Relaxed structures from a DFT study of these cases:
- the sublimation Cu3(C5H4F3N2)3(s) → Cu3(C5H4F3N2)3(g) (C5H4F3N2 has SMILES Cc1cc(C(F)(F)F)n[n-]1); molecular crystal, 2 formula units per primitive cell
- the sublimation 1/3 Cu3(C5H4F3N2)3(s) → CuC5F3H4N2(g) (C5H4F3N2 has SMILES Cc1cc(C(F)(F)F)n[n-]1); molecular crystal, 2 formula units per primitive cell
- solid Cu3(C5H4F3N2)3 (C5H4F3N2 has SMILES Cc1cc(C(F)(F)F)n[n-]1); molecular crystal, 2 formula units per primitive cell
- gaseous Cu3(C5H4F3N2)3 (C5H4F3N2 has SMILES Cc1cc(C(F)(F)F)n[n-]1); 2 formula units per primitive cell
- gaseous CuC5F3H4N2, the monomer of Cu3(C5H4F3N2)3 (C5H4F3N2 has SMILES Cc1cc(C(F)(F)F)n[n-]1); 2 formula units per primitive cell

They can include metastable forms, forms that only their symmetry keeps from distorting, and reference structures, such as a clean host or a free molecule. Many lattices were held, and may come from another functional.

The crystal (Cu3(C5H4F3N2)3), relaxed in rev-vdW-DF2 with the lattice free:
{"group": "Cc", "cell": {"a": 12.749, "b": 22.249, "c": 7.385, "beta": 108.09}, "sites": [["C", "4a", 0.0516, 0.0699, 0.6095], ["C", "4a", 0.0738, 0.4857, 0.062], ["C", "4a", 0.0766, 0.1779, 0.1122], ["C", "4a", 0.0804, 0.4149, 0.5581], ["C", "4a", 0.0869, 0.1293, 0.6076], ["C", "4a", 0.0968, 0.42, 0.0659], ["C", "4a", 0.1118, 0.3508, 0.5559], ["C", "4a", 0.125, 0.2341, 0.1076], ["C", "4a", 0.1439, 0.466, 0.5598], ["C", "4a", 0.1932, 0.1248, 0.5929], ["C", "4a", 0.2297, 0.2214, 0.0964], ["C", "4a", 0.2727, 0.1729, 0.5836], ["C", "4a", 0.3191, 0.264, 0.0971], ["C", "4a", 0.442, 0.4516, 0.1132], ["C", "4a", 0.4644, 0.3361, 0.6222], ["Cu", "4a", 0.1425, 0.0516, 0.1033], ["Cu", "4a", 0.3455, 0.0288, 0.5703], ["Cu", "4a", 0.3596, 0.1138, 0.0763], ["F", "4a", 0.0397, 0.3191, 0.4086], ["F", "4a", 0.1136, 0.3203, 0.7185], ["F", "4a", 0.2139, 0.345, 0.5356], ["F", "4a", 0.291, 0.3214, 0.127], ["F", "4a", 0.3453, 0.2645, 0.9301], ["F", "4a", 0.3587, 0.4359, 0.9514], ["F", "4a", 0.4131, 0.4279, 0.2622], ["F", "4a", 0.4163, 0.2511, 0.2374], ["F", "4a", 0.4372, 0.4872, 0.6287], ["H", "4a", 0.0201, 0.3939, 0.0415], ["H", "4a", 0.0419, 0.1702, 0.6158], ["H", "4a", 0.089, 0.278, 0.1132], ["H", "4a", 0.1346, 0.4078, 0.956], ["H", "4a", 0.155, 0.4065, 0.2044], ["H", "4a", 0.2288, 0.4679, 0.5591], ["H", "4a", 0.233, 0.2172, 0.5694], ["H", "4a", 0.3033, 0.166, 0.461], ["H", "4a", 0.3445, 0.1733, 0.7135], ["H", "4a", 0.4068, 0.3454, 0.4796], ["H", "4a", 0.432, 0.2978, 0.6823], ["H", "4a", 0.4655, 0.3756, 0.7121], ["N", "4a", 0.1316, 0.0315, 0.5972], ["N", "4a", 0.1499, 0.1346, 0.1042], ["N", "4a", 0.2188, 0.0657, 0.5872], ["N", "4a", 0.2448, 0.1612, 0.0941], ["N", "4a", 0.4745, 0.0077, 0.0618], ["N", "4a", 0.4781, 0.0692, 0.0597]]}

A free molecule (15 C, 3 Cu, 9 F, 12 H and 6 N atoms), relaxed in rev-vdW-DF2:
45
pbc="F F F"
H -4.791 2.439 2.02
H 2.321 1.898 -4.908
H 2.372 -4.352 2.896
H -2.782 4.227 -0.485
H -4.505 3.795 -0.386
H -3.448 2.984 -1.569
H -1.145 2.715 -4.12
H 0.256 3.733 -4.527
H -0.427 3.771 -2.882
H -0.218 -1.926 4.389
H 0.3 -3.619 4.592
H -1.107 -3.227 3.573
F -4.546 0.591 4.04
F -2.38 0.377 4.375
F -3.463 -1.152 3.24
F 4.352 -0.384 -2.285
F 3.168 -1.685 -3.592
F 4.255 0.026 -4.447
F 3.227 -3.555 -0.994
F 4.538 -2.415 0.343
F 4.103 -4.527 0.778
Cu -0.768 1.409 -0.914
Cu -0.714 -0.562 1.56
Cu 1.56 -0.807 -0.667
C -3.878 1.999 1.634
C 1.88 1.542 -3.983
C 1.933 -3.524 2.351
C -3.19 2.34 0.466
C 0.738 2.022 -3.338
C 0.807 -2.772 2.697
C -3.136 0.96 2.197
C 2.338 0.502 -3.174
C 2.373 -2.98 1.144
N -2.101 1.539 0.354
N 0.542 1.299 -2.207
N 0.603 -1.835 1.739
N -2.064 0.685 1.423
N 1.529 0.355 -2.102
N 1.57 -1.958 0.776
C -3.497 3.391 -0.547
C -0.193 3.117 -3.737
C -0.101 -2.892 3.874
C -3.383 0.203 3.451
C 3.52 -0.38 -3.372
C 3.551 -3.366 0.323

A free molecule (15 C, 3 Cu, 9 F, 12 H and 6 N atoms), relaxed in rev-vdW-DF2:
45
pbc="F F F"
H -4.766 2.481 2.032
H 2.34 1.905 -4.891
H 2.38 -4.363 2.877
H -2.921 4.223 -0.502
H -4.591 3.613 -0.538
H -3.359 2.906 -1.615
H -1.08 2.761 -4.216
H 0.333 3.82 -4.425
H -0.482 3.72 -2.843
H -0.003 -1.962 4.525
H 0.266 -3.722 4.542
H -1.105 -3.031 3.636
F -3.521 -1.029 3.373
F -4.407 0.819 4.177
F -2.247 0.442 4.377
F 4.261 -0.54 -2.275
F 3.099 -1.697 -3.73
F 4.276 0.035 -4.403
F 3.187 -3.455 -1.051
F 4.549 -2.498 0.373
F 3.992 -4.607 0.647
Cu -0.792 1.374 -0.933
Cu -0.709 -0.553 1.591
Cu 1.518 -0.83 -0.682
C -3.863 2.025 1.643
C 1.884 1.539 -3.978
C 1.934 -3.533 2.34
C -3.207 2.309 0.442
C 0.742 2.024 -3.336
C 0.821 -2.773 2.71
C -3.102 1.018 2.236
C 2.319 0.479 -3.183
C 2.348 -2.995 1.121
N -2.119 1.506 0.341
N 0.523 1.283 -2.221
N 0.599 -1.838 1.753
N -2.05 0.705 1.448
N 1.497 0.325 -2.122
N 1.542 -1.97 0.768
C -3.536 3.315 -0.609
C -0.169 3.139 -3.724
C -0.051 -2.878 3.916
C -3.32 0.32 3.529
C 3.482 -0.424 -3.394
C 3.509 -3.386 0.277

A free molecule (5 C, 1 Cu, 3 F, 4 H and 2 N atoms), relaxed in rev-vdW-DF2:
15
pbc="F F F"
H -0.204 1.591 -1.013
H 2.595 -1.054 -1.413
H 1.771 0.177 -2.393
H 1.211 -1.508 -2.437
F -2.171 2.291 0.782
F -1.193 1.789 2.683
F -2.853 0.558 1.958
Cu 1.157 -2.934 0.674
N -0.431 -0.812 1.273
C -0.115 0.695 -0.407
C 0.684 -0.415 -0.653
C -0.783 0.39 0.796
N 0.464 -1.289 0.378
C 1.611 -0.719 -1.779
C -1.742 1.239 1.55

A free molecule (5 C, 1 Cu, 3 F, 4 H and 2 N atoms), relaxed in rev-vdW-DF2:
15
pbc="F F F"
H 0.731 -1.13 1.337
H -0.741 2.48 1.79
H -0.292 1.071 2.776
H -1.931 1.194 2.102
F 0.259 -2.536 -2.356
F 1.681 -2.687 -0.684
F 2.116 -1.378 -2.397
Cu -1.585 2.566 -1.143
N -0.177 0.275 -1.536
C 0.332 -0.506 0.544
C -0.397 0.669 0.679
C 0.435 -0.7 -0.848
N -0.678 1.101 -0.59
C -0.866 1.39 1.896
C 1.114 -1.809 -1.57
